Relaxed point defects in La2C3N6 (C2/c)

Each is one defect in a periodic cell, named by the atoms that it adds and removes. Nearby atoms may have rearranged, and its site needn't be the most stable one. Unless it was free, the lattice is the bulk crystal's, which may come from another functional.

O in place of one N atom (C24La16N47O, charge +1), loosely relaxed in r2SCAN+rVV10:
88
Lattice="8.1833 -5.8102 -0.3287 8.1833 5.8102 -0.3287 -3.2169 0 12.928" pbc="T T T"
C 12.269 -2.882 -0.469
C 12.268 2.882 -0.468
C 8.206 -0.006 -0.3
N 11.682 -1.917 0.031
N 7.632 -4.836 0.15
N 7.619 0.96 0.189
N 3.512 -1.952 0.344
La 13.626 -0.018 0.779
La 9.439 -2.988 0.871
La 9.426 2.962 0.937
N 6.9 -2.136 1.045
N 10.961 0.802 0.972
N 6.889 3.68 1.049
La 5.385 -0.01 1.117
N 2.782 0.763 1.175
C 10.407 0.009 1.668
C 6.322 -2.936 1.793
C 6.306 2.88 1.797
C 2.207 -0.017 1.944
O 9.834 -0.809 2.357
N 5.747 -3.744 2.51
N 5.725 2.08 2.514
N 1.623 -0.801 2.679
N 13.021 -0.833 3.088
N 9.076 -3.664 3.263
N 9.023 2.029 3.27
N 4.921 -0.825 3.447
C 12.496 -0.018 3.837
C 8.485 -2.879 3.995
C 8.46 2.854 3.985
C 4.357 -0.018 4.175
N 11.953 0.785 4.606
N 7.896 3.668 4.726
La 5.279 -2.903 4.848
N 7.9 -2.095 4.753
La 9.366 0.038 4.819
N 3.791 0.781 4.931
La 5.272 2.911 4.857
La 1.203 0.016 5.028
N 11.231 -1.914 5.481
N 7.148 -4.829 5.61
N 7.152 0.978 5.666
N 3.058 -1.938 5.804
C 10.658 -2.89 5.971
C 6.576 -5.802 6.103
C 6.568 0.003 6.146
C 2.477 -2.9 6.303
N 10.078 1.946 6.478
N 5.991 -0.972 6.625
N 6.005 4.846 6.6
N 1.899 1.948 6.787
N 9.354 -0.767 7.341
La 11.989 -0.005 7.266
La 7.865 -2.914 7.401
La 7.846 2.924 7.416
N 5.271 -3.68 7.494
N 5.255 2.132 7.489
N 1.165 -0.77 7.643
La 3.758 0.005 7.567
C 8.779 0.027 8.096
C 4.697 -2.886 8.25
C 4.693 2.924 8.254
C 0.597 0.022 8.403
N 8.202 0.825 8.82
N 4.124 -2.086 8.979
N 4.132 3.726 8.99
N 0.027 0.821 9.136
N 11.501 0.818 9.596
N 7.418 -2.089 9.746
N 7.421 3.706 9.768
N 3.332 0.81 9.922
C 10.939 0.01 10.323
C 6.846 -2.892 10.47
C 6.861 2.905 10.505
C 2.757 0.014 10.651
N 10.375 -0.79 11.081
La 7.778 -0.016 11.117
N 6.273 -3.691 11.221
La 3.639 -2.903 11.298
N 6.301 2.11 11.271
La 3.677 2.885 11.312
N 2.182 -0.779 11.409
La -0.391 -0.015 11.462
N 9.622 1.902 11.977
N 5.585 -0.973 12.148
N 5.544 4.835 12.084
N 1.447 1.964 12.287
C -3.204 -0.001 12.904

O in place of one N atom (C24La16N47O, charge -1), relaxed in r2SCAN+rVV10:
88
Lattice="8.1833 -5.8102 -0.3287 8.1833 5.8102 -0.3287 -3.2169 0 12.928" pbc="T T T"
C 12.25 -2.866 -0.487
N 11.708 -1.883 0.018
N 7.562 0.998 0.147
N 7.573 -4.838 0.166
N 3.474 -1.941 0.308
La 13.595 -0.019 0.779
N 10.922 0.776 0.756
La 9.365 2.999 0.919
N 6.744 -2.144 0.966
N 6.835 3.684 1.028
La 9.438 -2.736 1.099
La 5.357 0.001 1.104
N 2.788 0.795 1.223
C 6.221 -2.936 1.755
C 6.257 2.887 1.783
C 10.884 0.69 1.935
C 2.206 0 1.963
N 5.696 -3.743 2.512
O 9.224 -1.134 2.489
N 5.679 2.094 2.507
N 1.624 -0.814 2.676
N 13.177 -0.842 3.147
N 8.861 2.144 3.2
N 8.931 -3.867 3.356
N 4.956 -0.839 3.445
C 12.663 -0.044 3.923
C 8.379 2.911 4.013
C 8.41 -3.041 4.093
C 4.39 -0.039 4.178
La 9.442 -0.079 4.325
N 12.132 0.738 4.715
N 7.877 3.681 4.841
La 5.329 -2.914 4.882
N 7.879 -2.234 4.866
N 3.823 0.752 4.941
La 5.313 2.873 4.898
La 1.213 -0.047 5.056
N 11.262 -1.988 5.435
N 7.192 0.938 5.599
N 7.184 -4.906 5.722
N 3.095 -1.954 5.794
C 6.62 -0.021 6.111
C 6.594 5.752 6.21
C 2.518 -2.917 6.31
C 2.507 2.862 6.282
N 10.128 1.936 6.491
N 6.032 -0.976 6.631
N 6.001 4.785 6.688
N 1.944 1.9 6.804
La 11.909 -0.013 7.204
La 7.894 -2.926 7.41
N 9.406 -0.842 7.401
La 7.904 2.858 7.412
N 5.279 -3.694 7.529
N 5.284 2.095 7.509
La 3.815 -0.029 7.573
N 1.208 -0.815 7.703
C 8.813 -0.026 8.104
C 4.712 -2.896 8.28
C 4.702 2.898 8.251
C 0.637 -0.012 8.448
N 8.218 0.799 8.796
N 4.143 -2.086 9.004
N 4.121 3.701 8.965
N 0.069 0.8 9.166
N 11.509 0.828 9.583
N 7.42 -2.084 9.752
N 7.417 3.726 9.753
N 3.321 0.808 9.906
C 10.939 0.023 10.303
C 6.826 -2.89 10.459
C 6.831 2.929 10.472
C 2.739 0.015 10.637
N 10.365 -0.778 11.054
La 7.758 -0.003 11.106
N 6.236 -3.691 11.191
N 6.244 2.134 11.219
La 3.689 -2.907 11.343
La 3.633 2.894 11.283
N 2.159 -0.769 11.395
La -0.441 0.025 11.489
N 9.602 1.927 11.934
N 5.526 -0.929 12.099
N 5.516 4.858 12.09
C 13.122 0.015 12.264
N 1.404 1.966 12.263
C 9.022 2.9 12.417
C 4.943 0.033 12.594

O in place of one N atom (C24La16N47O, charge -2, atomic moments summing to 0.6 μB), loosely relaxed in r2SCAN+rVV10:
88
Lattice="8.1833 -5.8102 -0.3287 8.1833 5.8102 -0.3287 -3.2169 0 12.928" pbc="T T T"
C 16.311 0.006 -0.64
C 12.225 -2.919 -0.483
N 11.673 -1.948 0.026
N 7.544 -4.844 0.182
N 7.555 0.971 0.157
N 3.473 -1.905 0.292
N 10.978 0.823 0.582
La 13.481 -0.021 0.797
La 9.397 2.878 0.927
N 6.771 -2.12 0.986
N 6.793 3.659 1.03
La 9.453 -2.754 1.094
La 5.323 -0.004 1.094
N 2.753 0.772 1.242
C 6.26 -2.921 1.777
C 11.099 0.927 1.787
C 6.212 2.874 1.785
C 2.183 -0.037 1.981
N 5.754 -3.73 2.54
O 9.403 -1.114 2.478
N 5.625 2.083 2.513
N 1.62 -0.858 2.698
N 13.243 -0.864 3.215
N 8.752 2.101 3.221
N 8.953 -3.86 3.361
N 4.95 -0.845 3.45
C 12.675 -0.063 3.944
C 8.33 2.895 4.037
C 8.423 -3.028 4.086
C 4.381 -0.05 4.185
La 9.478 -0.064 4.312
N 12.108 0.72 4.716
N 7.883 -2.215 4.844
La 5.32 -2.93 4.881
N 3.813 0.74 4.948
La 5.322 2.857 4.905
N 7.878 3.686 4.877
La 1.2 -0.053 5.049
N 11.272 -2 5.446
N 7.184 0.933 5.616
N 7.179 -4.897 5.725
N 3.087 -1.956 5.795
C 6.614 -0.029 6.12
C 6.591 5.763 6.223
C 2.513 -2.92 6.313
C 2.508 2.854 6.287
N 10.128 1.933 6.499
N 6.025 -0.989 6.632
N 6.001 4.801 6.713
N 1.936 1.894 6.805
La 11.902 -0.026 7.22
La 7.885 -2.916 7.418
N 9.406 -0.847 7.409
La 7.89 2.858 7.422
N 5.273 -3.7 7.532
N 5.273 2.096 7.521
La 3.807 -0.032 7.583
N 1.212 -0.81 7.712
C 8.815 -0.021 8.107
C 4.703 -2.9 8.279
C 4.686 2.897 8.261
C 0.637 -0.005 8.455
N 8.226 0.812 8.789
N 4.132 -2.09 8.999
N 4.099 3.698 8.971
N 0.064 0.806 9.169
N 11.512 0.816 9.588
N 7.409 -2.092 9.748
N 7.392 3.744 9.733
N 3.319 0.818 9.905
C 10.923 0.02 10.306
C 6.777 2.944 10.43
C 6.822 -2.9 10.458
C 2.742 0.019 10.631
N 10.335 -0.775 11.05
La 7.75 0.02 11.135
N 6.17 2.145 11.15
N 6.236 -3.703 11.191
La 3.634 2.914 11.325
La 3.701 -2.915 11.354
N 2.165 -0.773 11.383
La -0.473 0.007 11.508
N 9.622 2.005 11.865
N 5.506 -0.956 12.093
N 5.493 4.85 12.113
N 1.39 1.92 12.261
C 4.934 0.009 12.596
C 0.846 -2.856 12.7
